Relaxed structures: amorphous SiO2/HfO2 with an oxide layer of 50% Bi and 50% Ta

Each slab has the added oxide between SiO2 below and HfO2 above. Learned potentials melted, quenched and relaxed it. DFT then relaxed only its middle, for up to 12 steps.

A slab (Bi4Hf24O112Si24Ta4), relaxed in r2SCAN:
168
Lattice="10.5 0 0 0 10.5 0 0 0 30" pbc="T T F"
O 1.498 8.148 5.319
O 4.139 8.991 5.449
O 9.318 9.075 5.421
O 3.448 6.298 5.739
O 6.758 9.815 5.689
Si 2.994 7.885 5.922
Si 0.307 8.926 6.111
O 0.81 10.486 6.214
Si 8.231 9.89 6.347
Si 5.265 9.789 6.375
O 5.073 0.924 6.55
O 8.931 0.849 6.739
O 4.364 3.748 6.78
O 0.397 2.699 6.992
Si 3.603 5.219 7
Si 0.012 1.104 7.102
Si 4.455 2.186 7.387
O 2.082 4.79 7.431
O 2.825 8.132 7.53
O 10.45 8.149 7.529
O 2.952 1.601 7.585
O 5.263 8.869 7.753
O 8.076 9.159 7.78
Si 1.056 3.74 8.1
O 4.382 6.175 8.108
O 8.307 6.559 8.2
Si 4.171 7.804 8.389
Si 9.045 8.014 8.358
O 0.596 0.721 8.6
O 5.297 2.321 8.786
Si 2.056 1.378 8.918
O 6.665 4.502 8.901
O 10.365 4.466 8.907
O 1.8 2.933 9.305
Si 7.487 5.811 9.379
Si 6.395 3.127 9.631
O 7.651 2.146 9.739
O 9.242 8.262 9.922
O 6.538 6.951 9.995
O 4.197 7.852 10.039
O 2.878 0.658 10.135
Si 9.935 4.643 10.462
O 8.459 5.288 10.544
O 9.249 0.305 10.736
Bi 7.159 0.423 10.758
O 0.421 5.822 11.03
Si 9.735 9.3 11.046
O 5.853 3.449 11.092
Si 5.348 7.191 11.054
O 0.822 9.13 11.194
O 9.944 3.298 11.324
Si 3.061 0.791 11.769
O 3.42 3.956 11.912
O 5.107 5.823 11.894
O 5.832 8.301 12.14
O 1.879 1.877 12.208
Si 4.989 4.214 12.198
O 4.517 1.249 12.306
O 8.974 8.954 12.427
O 2.871 9.839 12.501
O 7.338 1.471 12.605
Si 0.876 6.029 12.55
O 1.99 7.226 12.636
Si 1.625 8.831 12.573
Si 2.279 3.344 12.853
Bi 9.418 2.149 12.956
O 1.234 4.564 13.096
O 10.137 6.559 13.514
O 5.405 3.525 13.621
Si 6.053 8.435 13.767
O 0.656 9.153 13.839
Ta 5.693 1.433 13.972
O 8.98 3.797 14.12
O 5.738 9.998 14.068
Ta 9.443 8.166 14.153
O 2.622 2.964 14.347
O 7.562 8.143 14.335
O 5.238 7.225 14.463
O 7.105 1.687 15.285
O 4.491 1.605 15.377
O 3.719 5.234 15.472
O 7.247 5.194 15.483
Si 8.694 4.434 15.574
Ta 5.513 5.879 15.831
Ta 3.681 3.338 15.886
O 9.918 8.285 15.995
O 9.728 5.473 16.174
O 9.064 0.467 16.461
Bi 0.903 6.744 16.522
Si 7.986 1.649 16.634
O 8.764 3.151 16.686
Bi 0.654 0.113 16.808
O 5.343 3.882 16.842
O 2.255 3.155 16.983
O 5.617 7.1 17.131
O 1.901 8.734 17.065
O 7.328 1.728 18.142
O 0.431 1.801 18.544
O 0.3 7.103 18.57
O 3.895 1.936 18.703
O 0.182 9.73 18.722
O 0.377 4.354 18.798
O 7.509 7.072 18.795
O 3.791 7.167 18.805
O 7.378 9.536 18.765
O 3.98 9.645 18.827
Hf 5.543 3.244 18.91
Hf 9.185 3.204 18.949
O 7.412 4.261 18.855
O 3.808 4.435 18.881
Hf 5.65 8.202 18.963
Hf 2.272 8.434 19.044
Hf 2.151 3.111 19.052
Hf 9.064 8.303 19.162
Hf 7.342 0.433 20.21
Hf 3.962 0.56 20.235
Hf 0.361 0.568 20.29
O 5.769 1.689 20.306
O 9.044 1.674 20.28
Hf 0.39 5.75 20.302
Hf 7.394 5.71 20.292
Hf 3.823 5.803 20.319
O 2.109 1.657 20.49
O 2.03 6.932 20.507
O 5.641 6.892 20.477
O 9.196 6.918 20.609
O 5.613 4.389 20.689
O 9.152 4.366 20.706
O 5.666 9.644 20.729
O 9.125 9.633 20.741
O 2.057 9.677 20.67
O 2.087 4.394 20.75
O 0.376 0.292 22.399
O 3.861 0.284 22.394
O 7.381 0.286 22.399
O 0.377 5.541 22.394
O 3.877 5.537 22.397
O 7.359 5.54 22.399
O 0.371 3.018 22.597
O 3.87 3.008 22.581
O 7.365 3.014 22.587
O 0.376 8.264 22.586
O 3.874 8.26 22.588
O 7.377 8.264 22.596
Hf 2.124 4.131 22.878
Hf 5.616 4.133 22.882
Hf 9.118 4.129 22.88
Hf 2.124 9.382 22.88
Hf 5.624 9.375 22.878
Hf 9.127 9.383 22.886
Hf 0.372 1.545 23.983
Hf 3.868 1.544 23.975
Hf 7.368 1.547 23.977
Hf 0.376 6.797 23.977
Hf 3.873 6.794 23.981
Hf 7.372 6.793 23.983
O 5.618 0.253 24.342
O 2.125 5.504 24.349
O 9.121 5.504 24.346
O 2.12 0.253 24.355
O 9.126 0.255 24.357
O 2.125 2.696 24.406
O 5.615 2.694 24.406
O 9.114 2.694 24.405
O 5.618 5.502 24.36
O 2.123 7.946 24.407
O 5.622 7.943 24.408
O 9.128 7.944 24.409

A slab (Bi4Hf24O112Si24Ta4), relaxed in r2SCAN:
168
Lattice="10.5 0 0 0 10.5 0 0 0 30" pbc="T T F"
O 9.98 6.447 5.272
O 8.835 9.25 5.293
O 1.002 4.284 5.618
O 8.344 1.584 5.699
Si 9.176 7.733 5.91
O 3.7 4.014 6.036
O 8.813 4.104 6.014
O 4.013 0.08 6.074
O 2.123 1.965 6.139
Si 10.143 5.045 6.112
O 7.734 7.048 6.103
O 5.351 8.254 6.066
Si 8.335 0.041 6.222
O 6.27 3.27 6.284
Si 2.203 3.553 6.444
Si 7.845 2.907 6.535
O 1.362 9.98 6.498
O 6.756 10.362 6.561
Si 2.582 0.539 6.726
O 5.545 5.747 6.654
Si 5.262 9.753 6.69
Si 6.294 7.138 6.784
Si 5.084 4.227 6.852
O 10.095 8.07 7.207
O 9.394 0.018 7.477
Si 0.196 9.522 7.563
O 10.331 5.324 7.715
O 1.98 3.914 8.032
O 7.871 2.614 8.15
O 2.798 0.661 8.325
O 6.611 7.559 8.331
O 4.989 9.603 8.277
O 4.756 4.007 8.421
Si 0.583 4.335 8.761
O 10.26 2.956 8.934
O 0.914 9.46 9.011
Si 6.011 8.754 9.212
Si 8.741 2.752 9.46
Si 2.06 0.028 9.633
O 7.303 9.655 9.591
O 4.501 1.726 9.922
Si 4.576 3.318 9.862
O 8.399 4.16 10.184
O 0.813 5.227 10.166
O 8.315 1.534 10.434
O 1.303 1.118 10.525
O 5.248 8.102 10.483
O 3.357 10.006 10.521
O 5.893 3.634 10.732
O 3.323 3.902 10.702
Si 7.558 0.137 10.856
O 6.772 6.088 10.969
Si 4.395 0.634 11.117
Si 7.141 4.524 11.11
O 6.003 0.268 11.435
Si 5.502 6.936 11.568
Si 0.757 5.748 11.724
O 4.215 6.01 11.852
O 8.57 9.98 11.901
Si 3.454 4.601 12.161
O 0.939 7.301 12.21
O 9.806 5.331 12.291
Bi 0.358 1.028 12.428
O 3.871 1.035 12.575
O 1.892 4.937 12.622
O 7.481 4.19 12.655
Bi 8.388 7.96 12.877
O 1.448 9.813 12.851
O 6.005 7.539 12.97
O 4.168 3.707 13.286
Si 8.777 4.808 13.434
Si 1.137 8.376 13.517
O 1.621 2.449 13.721
Bi 5.33 9.594 13.979
O 9.521 3.528 14.072
O 10.11 8.53 14.198
O 7.443 9.272 14.274
Hf 3.522 1.888 14.392
O 8.303 5.992 14.378
O 9.558 0.933 14.626
O 2.272 7.968 14.592
Bi 5.609 4.965 14.896
O 3.568 5.763 14.877
O 5.376 1.132 15.037
Hf 1.511 4.092 14.995
Si 9.494 2.402 15.272
O 2.648 0.446 15.534
O 0.678 5.84 15.731
Hf 8.875 9.758 15.694
O 3.05 3.311 15.792
O 4.838 8.575 15.784
Ta 3.469 7.214 16.145
O 8.184 2.41 16.224
O 0.212 2.997 16.161
O 8.642 7.883 16.412
O 5.519 6.347 16.543
O 5.559 3.546 16.651
O 0.014 10.101 16.805
O 7.192 10.07 16.841
Hf 6.19 1.41 16.94
Ta 9.856 6.518 16.898
Ta 1.84 10.223 17.039
O 8.825 5.061 17.226
O 2.356 8.439 17.219
Hf 6.364 8.076 17.395
O 3.2 5.867 17.539
O 4.754 0.872 18.031
Ta 4.469 4.485 18.004
Hf 8.879 3.254 18.074
O 0.129 6.95 18.494
O 4.84 8.045 18.533
O 2.02 0.691 18.587
O 7.334 2.028 18.58
O 7.532 7.228 18.712
O 10.352 2.342 18.823
O 3.627 3.211 18.951
O 5.734 4.996 19.201
Hf 3.824 1.255 19.844
O 8.15 4.149 19.866
O 0.138 9.581 19.923
Hf 0.399 1.02 20.181
Hf 7.297 6.067 20.227
O 3.839 9.843 20.294
Hf 0.266 7.733 20.413
Hf 3.992 7.973 20.434
Hf 7.374 2.407 20.59
O 2.157 7.162 20.784
O 5.566 1.659 20.873
O 9.009 1.395 20.972
O 2.119 1.516 20.977
O 9.096 6.759 20.961
O 5.643 6.914 21.002
O 0.346 2.911 22.618
O 3.844 2.91 22.622
O 7.349 2.914 22.624
O 0.35 8.16 22.631
O 3.859 8.164 22.629
O 7.355 8.165 22.634
O 0.351 0.386 22.813
O 3.85 0.388 22.819
O 7.351 0.391 22.825
O 0.351 5.64 22.817
O 3.85 5.64 22.817
O 7.35 5.641 22.824
Hf 2.099 1.505 23.103
Hf 5.599 1.506 23.11
Hf 9.102 1.506 23.107
Hf 2.101 6.756 23.112
Hf 5.602 6.757 23.116
Hf 9.102 6.759 23.117
Hf 0.348 4.169 24.201
Hf 3.847 4.17 24.203
Hf 7.349 4.171 24.208
Hf 0.353 9.424 24.209
Hf 3.852 9.422 24.211
Hf 7.352 9.423 24.215
O 2.099 0.073 24.634
O 5.599 0.073 24.639
O 9.105 0.074 24.636
O 2.097 2.88 24.572
O 5.598 2.88 24.577
O 9.099 2.882 24.576
O 2.099 5.32 24.632
O 5.596 5.32 24.639
O 9.101 5.321 24.637
O 2.104 8.131 24.581
O 5.602 8.133 24.585
O 9.102 8.132 24.589

A slab (Bi4Hf24O112Si24Ta4), relaxed in r2SCAN:
168
Lattice="10.5 0 0 0 10.5 0 0 0 30" pbc="T T F"
O 6.786 10.088 5.42
O 1.712 0.873 5.548
O 9.535 0.22 5.625
O 4.285 0.281 5.613
O 4.627 8.132 5.679
O 4.343 5.45 5.927
O 7.779 2.079 5.979
O 3.583 2.873 5.972
O 2.183 6.984 5.995
Si 5.308 9.598 6.031
Si 8.001 0.454 6.158
Si 3.167 1.306 6.181
O 9.868 6.897 6.304
Si 0.483 0.132 6.36
Si 3.774 6.914 6.391
O 8.024 4.979 6.571
O 0.832 9.074 6.633
Si 4.42 4.039 6.755
Si 0.841 7.464 6.783
Si 7.532 3.424 6.903
O 5.934 3.531 6.962
Si 8.569 6.41 7.194
O 7.524 7.674 7.436
O 5.565 9.463 7.628
O 7.997 10.326 7.687
O 0.487 0.898 7.807
O 3.092 1.121 7.786
O 3.866 6.94 8.036
Si 7.041 9.083 8.189
O 8.294 2.97 8.255
O 3.903 4.361 8.269
O 1.005 6.893 8.307
O 9.058 6.115 8.704
Si 1.804 0.98 8.752
Si 3.947 5.738 9.142
Si 0.004 6.24 9.403
O 1.705 2.336 9.673
O 1.929 10.22 9.738
Si 8.248 2.641 9.819
O 6.877 8.828 9.771
O 0.556 4.798 9.879
O 5.402 5.895 9.888
O 7.57 1.214 10.267
O 9.739 2.588 10.421
O 4.299 9.309 10.439
Si 0.695 3.306 10.506
O 7.419 3.793 10.575
O 3.189 5.833 10.578
O 10.296 7.317 10.588
Si 5.776 8.85 10.962
Si 2.808 9.644 10.952
Si 4.721 5.998 11.459
O 1.994 8.383 11.571
Si 7.185 0.913 11.822
O 5.502 7.504 11.809
Si 0.435 8.001 11.879
O 6.36 10.023 11.984
O 1.047 3.33 12.098
Si 6.79 3.766 12.072
O 5.503 4.687 12.141
O 3.006 0.162 12.215
O 10.146 9.354 12.328
O 6.342 2.189 12.379
O 8.581 0.919 12.716
O 3.795 6.111 12.922
O 7.949 4.178 13.136
O 0.22 6.929 13.073
Si 9.714 10.447 13.431
Bi 2.523 1.609 13.586
Bi 9.801 3.286 13.604
O 0.465 0.945 13.827
Bi 3.898 8.759 14.113
Si 3.479 5.535 14.362
O 1.869 5.603 14.539
Si 1.006 6.985 14.486
O 1.888 8.338 14.469
O 8.999 9.917 14.775
O 3.502 0.26 14.987
O 3.986 4.176 15.11
O 4.114 6.74 15.297
O 10.252 4.116 15.638
O 10.454 6.896 15.724
O 4.666 8.873 16.28
O 6.425 0.89 16.407
Hf 8.17 10.492 16.484
O 3.708 2.161 16.807
Hf 4.53 0.336 16.853
O 9.316 1.532 16.941
Ta 10 5.457 16.89
Ta 4.012 3.996 17.094
O 8.21 5.503 17.139
O 2.315 8.203 17.141
O 2.667 5.426 17.163
Ta 3.928 7.25 17.161
O 7.463 8.811 17.291
O 5.269 5.483 17.364
Bi 0.686 1.819 17.76
O 0.167 4.114 18.338
O 5.502 3.293 18.517
O 0.182 6.689 18.527
O 5.277 7.745 18.544
O 0.343 10.24 18.513
O 3.17 10.369 18.57
Hf 6.877 5.18 18.701
O 5.662 0.083 18.755
O 2.959 3.672 18.827
O 8.146 0.085 18.887
O 8.019 3.498 18.93
Hf 1.78 8.884 18.953
O 2.963 6.987 19.11
Ta 6.962 8.85 19.111
Hf 6.935 1.788 19.214
Hf 1.75 5.303 19.224
O 7.729 7.048 19.214
O 0.107 1.889 19.872
O 5.481 5.367 20.222
Hf 4.262 0.103 20.35
Hf 9.538 3.616 20.328
Hf 9.532 6.97 20.322
Hf 9.693 10.498 20.271
Hf 4.281 3.463 20.372
Hf 4.479 7.13 20.441
O 0.269 8.655 20.432
O 5.594 1.827 20.647
O 0.292 5.267 20.666
O 5.618 8.86 20.671
O 8.277 8.89 20.718
O 3.095 1.78 20.825
O 8.282 1.776 20.822
O 8.258 5.244 20.783
O 3.003 8.91 20.762
O 3.015 5.207 20.874
O 4.18 0.046 22.467
O 9.429 0.044 22.465
O 4.18 3.549 22.468
O 9.431 3.545 22.464
O 4.18 7.048 22.466
O 9.429 7.044 22.465
O 1.652 0.047 22.662
O 6.901 0.045 22.66
O 1.651 3.545 22.663
O 6.902 3.544 22.662
O 1.652 7.047 22.661
O 6.901 7.045 22.66
Hf 8.014 1.795 22.947
Hf 8.015 5.295 22.947
Hf 2.766 8.797 22.95
Hf 8.014 8.796 22.947
Hf 2.764 1.796 22.951
Hf 2.764 5.298 22.951
Hf 0.177 7.044 24.05
Hf 0.178 0.044 24.051
Hf 5.428 0.044 24.051
Hf 0.177 3.544 24.05
Hf 5.429 3.545 24.052
Hf 5.428 7.044 24.05
O 4.13 1.798 24.425
O 9.38 1.798 24.422
O 4.13 5.301 24.426
O 9.38 5.296 24.423
O 4.131 8.798 24.426
O 9.38 8.796 24.422
O 1.322 1.794 24.474
O 6.573 1.795 24.473
O 1.321 5.295 24.473
O 6.573 5.294 24.472
O 1.322 8.795 24.474
O 6.574 8.794 24.47

A slab (Bi4Hf24O112Si24Ta4), relaxed in r2SCAN:
168
Lattice="10.5 0 0 0 10.5 0 0 0 30" pbc="T T F"
O 10.209 9.089 5.464
O 5.078 9.391 5.529
O 7.659 10.104 5.455
O 9.969 1.146 5.552
O 5.818 1.536 5.569
O 4.571 6.675 5.645
O 2.568 8.235 5.664
O 1.618 2.688 5.815
Si 6.171 0 6.03
O 4.926 4.071 6.016
Si 9.177 10.267 5.985
O 2.42 5.132 6.056
Si 4.148 8.184 6.119
O 7.561 3.459 6.204
Si 1.2 8.951 6.178
O 1.77 10.483 6.19
Si 0.911 1.338 6.321
Si 6.017 2.934 6.408
Si 4.015 5.354 6.433
Si 1.333 4.062 6.649
O 10.188 4.301 6.656
Si 8.727 3.839 7.293
O 0.701 8.116 7.482
O 9.097 10.41 7.625
O 6.209 0.022 7.66
O 4.386 8.223 7.741
O 0.667 1.459 7.92
O 5.759 2.565 7.979
O 4.184 5.686 8.042
O 1.819 3.884 8.171
O 8.077 5.046 8.154
O 8.884 2.545 8.266
Si 9.695 1.157 8.511
Si 5.887 1.155 8.77
Si 4.749 7.035 8.802
O 1.863 6.424 9.023
O 6.361 6.863 9.012
Si 0.97 7.788 9.017
O 4.359 0.86 9.359
Si 1.695 4.866 9.468
Si 7.215 5.566 9.463
O 10.107 7.441 9.801
O 1.779 8.916 9.819
O 6.932 1.083 9.979
O 10.015 0.854 10.066
O 0.193 4.845 10.124
O 6.016 4.909 10.412
O 4.316 7.041 10.363
O 2.732 4.438 10.618
O 8.303 5.802 10.615
Si 9.851 6.113 10.71
Si 3.673 0.844 10.83
O 2.127 1.478 10.851
Si 0.575 1.027 11.307
Si 5.273 6.078 11.331
Si 2.011 9.088 11.426
O 3.434 9.869 11.513
Si 6.565 0.966 11.564
O 4.98 1.356 11.736
O 0.826 10.058 11.971
O 6.721 9.943 12.08
Si 3.046 4.48 12.222
O 10.201 6.445 12.248
O 6.338 6.989 12.155
O 7.584 1.925 12.328
O 2 7.724 12.273
O 10.281 1.964 12.378
O 4.337 5.437 12.449
O 3.468 3.05 12.722
O 1.84 5.19 13.04
Si 1.091 6.614 13.058
Si 8.919 1.83 13.295
Ta 6.587 8.491 13.285
O 8.873 0.468 14.121
Bi 3.768 1.715 14.257
O 8.612 2.989 14.403
O 8.036 8.432 14.399
O 5.186 8.617 14.39
O 0.817 7.073 14.576
O 1.913 2.404 14.675
O 5.227 2.91 15.382
O 6.53 0.413 15.458
O 0.245 9.853 15.526
Hf 7.293 2.434 15.781
Hf 8.625 9.873 15.789
Ta 0.697 8.196 16.112
Bi 1.156 2.869 16.491
Bi 4.842 4.672 16.615
Bi 5.345 9.629 16.62
O 8.425 1.148 16.908
O 7.196 4.108 16.851
O 2.53 4.446 16.881
O 9.585 8.096 17.026
O 2.305 8.211 16.998
O 7.179 8.598 17.028
O 2.563 1.328 17.17
O 4.419 3.636 18.379
O 6.148 0.047 18.475
O 9.078 6.207 18.587
O 6.625 6.347 18.641
O 3.869 6.412 18.638
O 9.242 2.918 18.651
Ta 8.023 7.845 18.7
O 1.326 6.324 18.791
O 3.66 9.816 18.789
O 1.129 9.914 18.759
O 6.727 2.776 18.922
Hf 7.878 4.506 18.91
O 8.732 9.747 18.876
Ta 2.447 0.871 18.988
Hf 7.938 1.154 18.989
O 1.609 2.815 18.956
Hf 2.648 4.709 19.026
Hf 2.6 8.024 19.065
O 4.002 1.341 20.123
Hf 5.25 2.985 20.224
Hf 5.246 6.403 20.189
Hf 5.244 9.963 20.189
Hf 10.495 2.874 20.261
Hf 10.442 6.255 20.252
O 9.289 7.951 20.332
O 6.677 8.274 20.269
Hf 10.309 9.789 20.284
O 9.356 1.123 20.475
O 9.301 4.576 20.504
O 4.136 8.116 20.497
O 4.043 4.686 20.573
O 6.617 4.674 20.628
O 1.355 1.041 20.689
O 6.582 1.043 20.749
O 1.338 4.62 20.706
O 1.323 8.137 20.691
O 0.218 2.873 22.346
O 0.223 6.375 22.349
O 5.472 6.373 22.349
O 0.221 9.877 22.349
O 5.469 2.875 22.35
O 5.472 9.876 22.351
O 2.747 2.875 22.548
O 7.997 2.873 22.546
O 2.75 6.373 22.547
O 8 6.374 22.544
O 2.75 9.875 22.547
O 7.998 9.874 22.553
Hf 1.636 1.123 22.832
Hf 6.886 1.124 22.835
Hf 1.636 4.624 22.833
Hf 6.886 4.624 22.833
Hf 1.638 8.124 22.833
Hf 6.887 8.123 22.834
Hf 4.221 2.873 23.937
Hf 9.473 2.873 23.933
Hf 4.224 6.372 23.936
Hf 9.472 6.372 23.934
Hf 4.223 9.874 23.936
Hf 9.476 9.873 23.937
O 0.271 1.125 24.306
O 5.52 1.125 24.308
O 0.268 4.623 24.304
O 5.519 4.623 24.306
O 0.27 8.125 24.305
O 5.52 8.122 24.307
O 3.078 1.124 24.359
O 8.33 1.126 24.361
O 3.077 4.624 24.362
O 8.328 4.624 24.357
O 3.08 8.124 24.358
O 8.329 8.121 24.36

A slab (Bi4Hf24O112Si24Ta4), relaxed in r2SCAN:
168
Lattice="10.5 0 0 0 10.5 0 0 0 30" pbc="T T F"
O 7.376 3.233 5.141
O 6.539 0.26 5.549
Si 7.037 1.801 5.926
O 9.09 5.178 6.041
O 6.461 5.6 6.095
Si 7.638 4.477 6.182
O 8.537 1.467 6.454
O 10.352 9.984 6.511
O 4.227 7.091 6.555
O 6.605 8.215 6.614
O 0.634 2.072 6.734
O 5.668 2.308 6.666
O 10.481 7.232 6.769
Si 6.073 9.755 6.766
Si 5.798 6.813 6.924
O 4.453 9.65 6.903
Si 9.944 0.983 7.041
O 2.06 8.692 7.036
O 3.15 3.108 7.131
O 0.946 4.693 7.143
Si 10.15 5.696 7.167
Si 0.469 8.68 7.287
Si 3.575 8.362 7.373
Si 1.544 3.213 7.472
O 7.687 3.846 7.68
Si 4.573 2.698 7.792
O 6.627 10.364 8.182
O 5.784 6.479 8.532
O 9.738 0.863 8.641
O 4.537 1.378 8.748
O 5.279 3.87 8.707
O 9.519 5.755 8.66
O 0.088 8.867 8.868
O 3.736 7.984 8.962
O 1.504 2.949 9.06
Si 6.876 3.673 9.065
Si 5.978 0.838 9.313
O 6.957 2.114 9.532
Si 4.945 7.169 9.723
Si 10.047 10.178 9.687
O 7.628 4.595 10.153
Si 9.188 5.216 10.178
O 10.242 4.048 10.539
O 6.03 8.104 10.469
O 8.691 9.907 10.533
Si 1.243 3.467 10.585
O 0.667 0.142 10.693
O 5.676 0.157 10.716
O 2.387 4.574 10.88
O 4.277 6.285 10.851
Bi 2.542 9.852 11.022
O 9.116 6.221 11.434
Si 5.9 9.292 11.544
O 1.388 2.404 11.794
Si 3.422 5.339 11.847
O 1.88 8.093 11.807
Si 8.518 10.256 12.108
O 8.213 1.326 12.307
O 4.565 9.087 12.411
O 4.622 4.42 12.478
O 7.155 9.44 12.525
Bi 7.675 5.59 12.928
O 2.24 0.102 12.981
O 9.746 9.733 12.979
Si 2.034 1.717 13.122
O 3.622 2.116 13.12
O 2.612 6.031 13.064
O 8.486 3.727 13.331
Si 1.947 7.512 13.314
Si 7.79 2.285 13.549
O 6.165 2.528 13.534
Si 4.699 3.212 13.573
O 0.47 7.586 13.982
O 8.5 7.925 14.342
Si 9.891 8.76 14.276
Bi 4.286 9.605 14.408
O 1.254 2.017 14.488
O 2.807 8.259 14.478
O 5.563 7.937 14.787
O 8.216 1.466 14.891
O 4.275 3.756 15.008
O 7.642 5.74 15.148
O 10.062 9.747 15.567
Ta 7.126 7.631 15.67
Bi 1.347 0.727 16.185
O 7.523 9.321 16.41
Ta 8.356 0.53 16.589
Ta 4.301 3.752 16.924
O 6.176 4.009 16.896
O 10.064 1.497 17.042
O 6.815 1.349 17.116
O 3.128 2.122 17.092
Hf 7.953 4.955 17.067
O 3.395 5.257 17.345
O 9.612 6.033 17.317
O 6.762 6.714 17.293
O 8.502 0.2 18.705
O 1.423 8.03 18.717
O 1.398 0.327 18.834
O 8.398 2.853 18.82
O 4.803 2.956 18.806
O 4.97 8.085 18.856
O 4.816 0.436 18.996
O 1.294 2.82 18.983
O 7.779 5.36 19.009
O 1.382 5.571 19.043
Hf 10.25 6.853 19.039
Hf 6.544 1.658 19.148
Hf 3.109 6.721 19.12
O 8.288 7.878 19.076
Hf 3.06 1.676 19.206
Hf 10.129 1.681 19.245
O 4.99 5.678 19.167
Ta 6.532 6.966 19.394
Hf 1.408 9.433 20.346
Hf 8.416 9.45 20.421
Hf 4.81 9.501 20.413
Hf 1.317 4.207 20.481
Hf 4.846 4.246 20.525
Hf 8.332 4.17 20.52
O 3.124 8.309 20.553
O 10.182 8.385 20.576
O 3.12 3.099 20.685
O 6.559 3.098 20.653
O 6.721 0.397 20.78
O 10.067 0.392 20.849
O 10.059 3.081 20.765
O 9.98 5.629 20.769
O 6.568 8.373 20.768
O 3.062 0.355 20.883
O 3.104 5.63 20.886
O 6.6 5.727 21.007
O 1.346 4.503 22.573
O 4.84 4.503 22.571
O 8.343 4.508 22.567
O 1.34 9.754 22.569
O 4.849 9.755 22.567
O 8.339 9.756 22.57
O 1.342 1.779 22.769
O 4.845 1.779 22.763
O 8.343 1.784 22.754
O 1.345 7.028 22.765
O 4.843 7.03 22.761
O 8.342 7.031 22.762
Hf 3.092 0.666 23.052
Hf 6.595 0.663 23.052
Hf 10.09 0.666 23.053
Hf 3.094 5.914 23.057
Hf 6.592 5.915 23.052
Hf 10.092 5.917 23.052
Hf 8.343 3.25 24.148
Hf 4.845 3.248 24.154
Hf 1.343 3.252 24.157
Hf 1.343 8.5 24.152
Hf 4.844 8.5 24.152
Hf 8.342 8.5 24.153
O 3.092 4.542 24.531
O 6.591 4.541 24.522
O 10.091 4.543 24.524
O 3.093 9.793 24.521
O 6.592 9.792 24.528
O 10.088 9.793 24.525
O 3.094 2.101 24.58
O 6.597 2.099 24.577
O 10.088 2.102 24.58
O 6.591 7.349 24.579
O 3.095 7.352 24.58
O 10.092 7.352 24.578
